Relaxed crystal structures

Na4Al3Si3O12(OH) (R3c), relaxed in r2SCAN+rVV10:
{"group": "R3c", "cell": {"a": 12.327, "c": 14.946}, "sites": [["Na", "6a", 0, 0, 0], ["Na", "18b", 0.1074, 0.2156, 0.1953], ["Al", "18b", 0.0011, 0.2501, 0.3955], ["H", "6a", 0, 0, 0.2257], ["Si", "18b", -0.0002, 0.2488, 0.8956], ["O", "6a", 0, 0, 0.161], ["O", "18b", 0.0009, 0.2791, 0.7898], ["O", "18b", 0.0483, 0.3795, 0.9496], ["O", "18b", 0.0883, 0.1875, 0.9115], ["O", "18b", 0.1845, 0.3782, 0.598]]}

Na2HfSi2O7 (P-1), relaxed in r2SCAN+rVV10:
{"group": "P-1", "cell": {"a": 5.377, "b": 6.542, "c": 8.732, "alpha": 71.78, "beta": 86.68, "gamma": 85.24}, "sites": [["Na", "2i", 0.2445, 0.3732, 0.0945], ["Na", "2i", 0.2665, 0.1529, 0.5009], ["Hf", "2i", 0.2853, 0.7895, 0.2714], ["Si", "2i", 0.1758, 0.5623, 0.6636], ["Si", "2i", 0.2748, 0.8538, 0.8546], ["O", "2i", 0.0283, 0.0102, 0.8022], ["O", "2i", 0.1113, 0.5039, 0.3205], ["O", "2i", 0.2124, 0.618, 0.8344], ["O", "2i", 0.2006, 0.7811, 0.5126], ["O", "2i", 0.3532, 0.7813, 0.0404], ["O", "2i", 0.3782, 0.3714, 0.658], ["O", "2i", 0.4788, 0.0652, 0.2585]]}

Na4(AsO4)(OH) (Pnma), relaxed in r2SCAN+rVV10:
{"group": "Pnma", "cell": {"a": 8.835, "b": 7.351, "c": 8.185}, "sites": [["Na", "4a", 0, 0, 0], ["Na", "4c", 0.1283, 0.25, 0.2601], ["Na", "8d", 0.1276, 0.5148, 0.6526], ["H", "4c", 0.3339, 0.25, 0.4534], ["As", "4c", 0.3612, 0.25, 0.8517], ["O", "4c", 0.0157, 0.25, 0.5221], ["O", "4c", 0.2051, 0.25, 0.9714], ["O", "4c", 0.3829, 0.25, 0.3481], ["O", "8d", 0.1297, 0.5615, 0.2346]]}

Na2Lu2B2TeO10 (P21/c), relaxed in r2SCAN+rVV10:
{"group": "P2_1/c", "cell": {"a": 6.222, "b": 9.786, "c": 6.627, "beta": 103.68}, "sites": [["Na", "4e", 0.4169, 0.1104, 0.8314], ["Lu", "4e", 0.1265, 0.6667, 0.0224], ["B", "4e", 0.3381, 0.1003, 0.3744], ["Te", "2a", 0, 0, 0], ["O", "4e", 0.0053, 0.1524, 0.8213], ["O", "4e", 0.1645, 0.6164, 0.3628], ["O", "4e", 0.1963, 0.0607, 0.4924], ["O", "4e", 0.2929, 0.0634, 0.1625], ["O", "4e", 0.4772, 0.6729, 0.0483]]}

Na2Y2B2TeO10 (P21/c), relaxed in r2SCAN+rVV10:
{"group": "P2_1/c", "cell": {"a": 6.265, "b": 9.943, "c": 6.718, "beta": 104.29}, "sites": [["Na", "4e", 0.4138, 0.1093, 0.8346], ["Y", "4e", 0.1262, 0.6671, 0.023], ["B", "4e", 0.3377, 0.1004, 0.3731], ["Te", "2a", 0, 0, 0], ["O", "4e", 0.0097, 0.1496, 0.824], ["O", "4e", 0.1614, 0.6153, 0.3647], ["O", "4e", 0.2014, 0.0604, 0.4924], ["O", "4e", 0.2925, 0.0596, 0.165], ["O", "4e", 0.4823, 0.6764, 0.0548]]}

Na2UTe2O10 (C2/m), relaxed in r2SCAN+rVV10:
{"group": "C2/m", "cell": {"a": 12.324, "b": 3.884, "c": 8.53, "beta": 92.25}, "sites": [["Na", "4i", 0.2837, 0, 0.2079], ["U", "2a", 0, 0, 0], ["Te", "4i", 0.4319, 0, 0.6468], ["O", "4i", 0.0495, 0, 0.3109], ["O", "4i", 0.1464, 0, 0.9829], ["O", "4i", 0.2902, 0, 0.6923], ["O", "4i", 0.4146, 0, 0.4206], ["O", "4i", 0.5003, 0, 0.8545]]}

Na2UTe2O10 (C2/m), relaxed in r2SCAN+rVV10:
{"group": "C2/m", "cell": {"a": 5.263, "b": 14.972, "c": 5.188, "beta": 95.03}, "sites": [["Na", "4g", 0, 0.3639, 0], ["U", "2a", 0, 0, 0], ["Te", "4h", 0, 0.1935, 0.5], ["O", "4i", 0.3126, 0, 0.1716], ["O", "8j", 0.1335, 0.1097, 0.7409], ["O", "8j", 0.2009, 0.288, 0.6984]]}
